Relaxed structures: I41/amd YSi2(101) on P6/mmm YCo5(10-10)

2 cells of YSi2(101) on 3 of YCo5(10-10), with [010] along [0001]; the film is strained by −1.6% and −2.4% in the plane and +2.4% along its normal. The learned potential PET-MAD placed the film on the substrate, for up to three pairs of terminations. DFT then relaxed up to 6 Å on each side of the interface, with the rest of the substrate held and the rest of the film rigid, and the same atoms of each slab alone.

The strained slab of I41/amd YSi2(101) alone (32 Si and 16 Y atoms), relaxed in r2SCAN+rVV10:
48
Lattice="3.8881 0 0 0 14.7635 0 0 0 28" pbc="T T F"
Si 1.988 3.397 6.59
Si 0.044 10.778 6.59
Si 0.044 4.628 6.91
Si 1.988 12.01 6.91
Si 0.043 6.885 7.505
Si 1.988 14.267 7.505
Y 0.044 1.664 8.202
Y 1.988 9.046 8.203
Y 1.988 5.125 9.244
Y 0.044 12.507 9.244
Si 0.044 7.322 9.804
Si 1.988 14.704 9.804
Si 1.988 2.204 10.413
Si 0.044 9.585 10.413
Si 0.044 3.42 10.789
Si 1.988 10.802 10.789
Si 0.044 5.683 11.444
Si 1.988 13.065 11.444
Y 0.044 0.576 12.075
Y 1.988 7.957 12.075
Y 1.988 4.012 13.046
Y 0.044 11.394 13.046
Si 0.044 6.303 13.688
Si 1.988 13.685 13.688
Si 1.988 1.18 14.334
Si 0.044 8.561 14.334
Si 0.045 2.399 14.691
Si 1.989 9.78 14.691
Si 0.042 4.655 15.34
Si 1.986 12.037 15.34
Y 1.988 6.948 15.982
Y 0.044 14.33 15.982
Y 1.985 2.959 16.919
Y 0.041 10.34 16.919
Si 0.043 5.263 17.57
Si 1.987 12.645 17.57
Si 1.987 0.118 18.26
Si 0.043 7.5 18.26
Si 0.044 1.335 18.563
Si 1.988 8.717 18.563
Si 0.04 3.604 19.186
Si 1.984 10.986 19.186
Y 1.984 5.798 19.825
Y 0.04 13.18 19.825
Y 1.983 2.062 20.689
Y 0.039 9.443 20.689
Si 0.038 4.159 21.426
Si 1.983 11.541 21.426

The interface (45 Co, 32 Si and 25 Y atoms), relaxed in r2SCAN+rVV10:
102
Lattice="3.8881 0 0 0 14.7635 0 0 0 40.32" pbc="T T F"
Co 1.944 0 6.587
Y 0 2.461 6.587
Co 1.944 4.921 6.587
Y 0 7.382 6.587
Co 1.944 9.842 6.587
Y 0 12.303 6.587
Co 0 0 8.008
Co 0 4.921 8.008
Co 0 9.842 8.008
Co 1.944 1.23 8.718
Co 1.944 3.691 8.718
Co 1.944 6.152 8.718
Co 1.944 8.612 8.718
Co 1.944 11.073 8.718
Co 1.944 13.533 8.718
Co 0 2.461 9.429
Co 0 7.382 9.429
Co 0 12.303 9.429
Y 0 0 10.849
Co 1.944 2.461 10.849
Y 0 4.921 10.849
Co 1.944 7.382 10.849
Y 0 9.842 10.849
Co 1.944 12.303 10.849
Co 0 2.461 12.27
Co 0 7.382 12.27
Co 0 12.303 12.27
Co 1.944 6.129 12.923
Co 1.944 1.205 13.027
Co 1.944 3.634 12.976
Co 1.944 8.627 12.973
Co 1.944 11.095 12.958
Co 1.944 13.553 12.975
Co 3.887 4.89 13.644
Co 3.888 9.857 13.569
Co 3.888 14.749 13.713
Co 1.943 4.869 15.016
Y 3.887 7.399 15.026
Co 1.943 9.825 15.097
Y 3.887 12.288 15.082
Co 1.943 0.011 15.176
Y 3.887 2.411 15.229
Co 3.887 4.912 16.248
Co 3.886 0.068 16.661
Co 3.886 9.73 16.737
Co 1.942 6.095 17.128
Co 1.942 11.004 17.099
Co 1.942 13.627 17.188
Co 1.942 8.536 17.286
Co 1.942 3.739 17.412
Co 1.942 1.302 17.491
Co 3.886 7.297 17.729
Co 3.886 12.288 17.788
Co 3.886 2.555 18.017
Si 3.885 4.935 18.569
Si 1.941 12.234 19.073
Y 3.885 9.996 19.582
Y 3.884 14.605 19.558
Y 1.941 6.943 19.793
Y 1.94 3.137 20.374
Si 3.884 5.337 21.098
Si 1.94 12.881 21.26
Si 1.94 0.364 21.801
Si 3.884 7.675 21.855
Si 1.94 9.066 21.862
Si 3.884 1.609 22.139
Si 3.883 3.818 22.819
Si 1.938 11.203 22.841
Y 1.939 6.106 23.486
Y 3.883 13.524 23.507
Y 1.939 2.165 24.43
Y 3.883 9.525 24.387
Si 3.883 4.477 25.057
Si 1.939 11.859 25.057
Si 3.883 6.736 25.703
Si 1.939 14.117 25.703
Si 3.884 0.573 26.06
Si 1.94 7.955 26.06
Si 3.881 2.829 26.709
Si 1.937 10.211 26.709
Y 1.939 5.122 27.351
Y 3.883 12.504 27.351
Y 1.939 1.177 28.323
Y 3.883 8.559 28.323
Si 3.884 3.435 28.961
Si 1.94 10.817 28.961
Si 3.883 5.693 29.614
Si 1.939 13.075 29.614
Si 1.94 6.917 29.946
Si 3.884 14.299 29.946
Si 3.879 1.784 30.628
Si 1.935 9.165 30.628
Y 1.936 3.983 31.188
Y 3.88 11.365 31.188
Y 1.937 0.03 32.24
Y 3.881 7.412 32.24
Si 3.879 2.214 32.926
Si 1.935 9.595 32.926
Si 3.88 4.501 33.476
Si 1.936 11.883 33.476
Si 1.936 5.708 33.826
Si 3.88 13.09 33.826

The strained slab of I41/amd YSi2(101) alone (32 Si and 16 Y atoms), relaxed in r2SCAN+rVV10:
48
Lattice="3.8881 0 0 0 14.7635 0 0 0 28" pbc="T T F"
Si 3.88 4.71 6.612
Si 1.936 12.092 6.612
Y 1.936 6.783 7.283
Y 3.88 14.165 7.283
Y 1.936 3.206 8.271
Y 3.88 10.587 8.27
Si 3.88 5.34 8.843
Si 1.936 12.722 8.843
Si 1.936 0.257 9.295
Si 3.88 7.638 9.295
Si 3.88 1.454 9.746
Si 1.936 8.836 9.746
Si 3.88 3.695 10.451
Si 1.936 11.077 10.451
Y 1.936 6.042 11.058
Y 3.88 13.424 11.058
Y 1.936 2.005 11.99
Y 3.88 9.387 11.99
Si 3.88 4.387 12.658
Si 1.936 11.768 12.658
Si 3.88 6.645 13.304
Si 1.936 14.027 13.304
Si 3.881 0.482 13.661
Si 1.937 7.864 13.661
Si 3.878 2.739 14.31
Si 1.934 10.121 14.31
Y 1.936 5.032 14.953
Y 3.88 12.414 14.953
Y 1.936 1.087 15.924
Y 3.88 8.468 15.924
Si 3.881 3.344 16.563
Si 1.937 10.726 16.563
Si 3.88 5.603 17.216
Si 1.936 12.984 17.216
Si 1.937 6.827 17.547
Si 3.881 14.209 17.547
Si 3.876 1.693 18.229
Si 1.932 9.075 18.229
Y 1.933 3.893 18.789
Y 3.877 11.275 18.789
Y 3.878 7.321 19.841
Y 1.934 14.703 19.841
Si 3.876 2.123 20.527
Si 1.932 9.505 20.527
Si 3.877 4.41 21.078
Si 1.933 11.792 21.078
Si 1.932 5.618 21.427
Si 3.876 13 21.427

The interface (45 Co, 32 Si and 25 Y atoms), relaxed in r2SCAN+rVV10:
102
Lattice="3.8881 0 0 0 14.7635 0 0 0 40.32" pbc="T T F"
Co 1.944 0 6.735
Y 0 2.461 6.735
Co 1.944 4.921 6.735
Y 0 7.382 6.735
Co 1.944 9.842 6.735
Y 0 12.303 6.735
Co 0 0 8.156
Co 0 4.921 8.156
Co 0 9.842 8.156
Co 1.944 1.23 8.866
Co 1.944 3.691 8.866
Co 1.944 6.152 8.866
Co 1.944 8.612 8.866
Co 1.944 11.073 8.866
Co 1.944 13.533 8.866
Co 0 2.461 9.576
Co 0 7.382 9.576
Co 0 12.303 9.576
Y 0 0 10.997
Co 1.944 2.461 10.997
Y 0 4.921 10.997
Co 1.944 7.382 10.997
Y 0 9.842 10.997
Co 1.944 12.303 10.997
Co 0 2.461 12.417
Co 0 7.382 12.417
Co 0 12.303 12.417
Co 1.945 1.267 13.072
Co 1.944 3.735 13.13
Co 1.944 6.182 13.141
Co 1.944 8.61 13.149
Co 1.944 11.04 13.117
Co 1.945 13.527 13.059
Co 0.001 0.008 13.748
Co 0.001 4.969 13.838
Co 0 9.802 13.809
Co 1.946 0.045 15.093
Y 0.002 2.524 15.228
Y 0.002 12.262 15.153
Co 1.945 4.997 15.294
Y 0.001 7.445 15.34
Co 1.945 9.832 15.309
Co 0.002 0.037 16.302
Co 0.001 4.963 16.713
Co 0.002 9.899 16.842
Co 1.946 13.604 17.195
Co 1.947 1.2 17.386
Co 1.945 3.635 17.409
Co 1.944 6.16 17.439
Co 1.946 11.12 17.423
Co 1.945 8.67 17.502
Co 0.002 12.438 17.796
Co 0.002 2.367 18.036
Co 0 7.533 18.289
Si 0.004 0.009 18.59
Y 3.886 4.916 19.515
Si 1.944 7.331 19.616
Si 1.95 9.841 19.583
Y 1.946 12.784 19.848
Si 3.886 1.995 20.392
Si 0.004 10.73 20.951
Si 1.942 3.291 21.112
Si 1.942 5.679 21.547
Si 0 13.06 21.822
Y 3.887 7.947 22.029
Y 1.943 0.616 22.448
Y 3.886 4.081 23.341
Y 1.943 11.44 23.383
Si 1.942 6.295 23.842
Si 3.887 13.709 24.016
Si 1.943 8.57 24.35
Si 3.887 1.228 24.584
Si 1.944 2.421 24.939
Si 3.888 9.803 24.939
Si 1.94 4.678 25.588
Si 3.884 12.059 25.588
Y 3.887 6.971 26.23
Y 1.943 14.352 26.23
Y 3.886 3.025 27.202
Y 1.942 10.407 27.202
Si 1.942 5.316 27.844
Si 3.886 12.698 27.844
Si 3.886 0.193 28.49
Si 1.942 7.574 28.49
Si 1.944 1.412 28.847
Si 3.888 8.793 28.847
Si 1.939 3.655 29.461
Si 3.883 11.037 29.461
Y 3.884 5.976 30.104
Y 1.94 13.358 30.104
Y 3.883 1.965 31.123
Y 1.939 9.347 31.123
Si 1.94 4.26 31.68
Si 3.884 11.642 31.68
Si 1.941 6.579 32.384
Si 3.885 13.96 32.384
Si 1.943 0.383 32.991
Si 3.887 7.765 32.991
Si 1.936 2.698 33.462
Si 3.88 10.08 33.462
Y 3.881 4.802 33.702
Y 1.937 12.183 33.702

The strained slab of I41/amd YSi2(101) alone (32 Si and 16 Y atoms), relaxed in r2SCAN+rVV10:
48
Lattice="3.8881 0 0 0 14.7635 0 0 0 28" pbc="T T F"
Y 3.885 5.146 7.014
Y 1.941 12.527 7.014
Si 1.941 7.243 7.272
Si 3.886 14.624 7.271
Si 3.885 2.165 7.761
Si 1.941 9.548 7.759
Si 1.941 3.372 8.279
Si 3.885 10.754 8.281
Si 1.941 5.653 9.038
Si 3.885 13.035 9.038
Y 1.942 0.558 9.618
Y 3.885 7.939 9.618
Y 3.884 3.954 10.587
Y 1.94 11.336 10.588
Si 1.941 6.288 11.26
Si 3.885 13.67 11.26
Si 3.886 1.157 11.858
Si 1.942 8.539 11.858
Si 1.942 2.367 12.221
Si 3.886 9.748 12.221
Si 1.939 4.623 12.87
Si 3.883 12.005 12.87
Y 3.885 6.916 13.513
Y 1.941 14.298 13.513
Y 3.885 2.971 14.484
Y 1.941 10.353 14.484
Si 1.941 5.262 15.126
Si 3.885 12.644 15.126
Si 3.885 0.139 15.772
Si 1.941 7.52 15.772
Si 1.942 1.357 16.129
Si 3.886 8.739 16.129
Si 1.938 3.601 16.744
Si 3.882 10.983 16.744
Y 3.882 5.922 17.386
Y 1.938 13.304 17.386
Y 3.882 1.911 18.405
Y 1.938 9.293 18.405
Si 1.939 4.206 18.962
Si 3.883 11.588 18.962
Si 1.94 6.524 19.666
Si 3.884 13.906 19.666
Si 1.942 0.329 20.273
Si 3.886 7.711 20.273
Si 1.935 2.644 20.744
Si 3.879 10.025 20.744
Y 3.88 4.747 20.984
Y 1.936 12.129 20.984
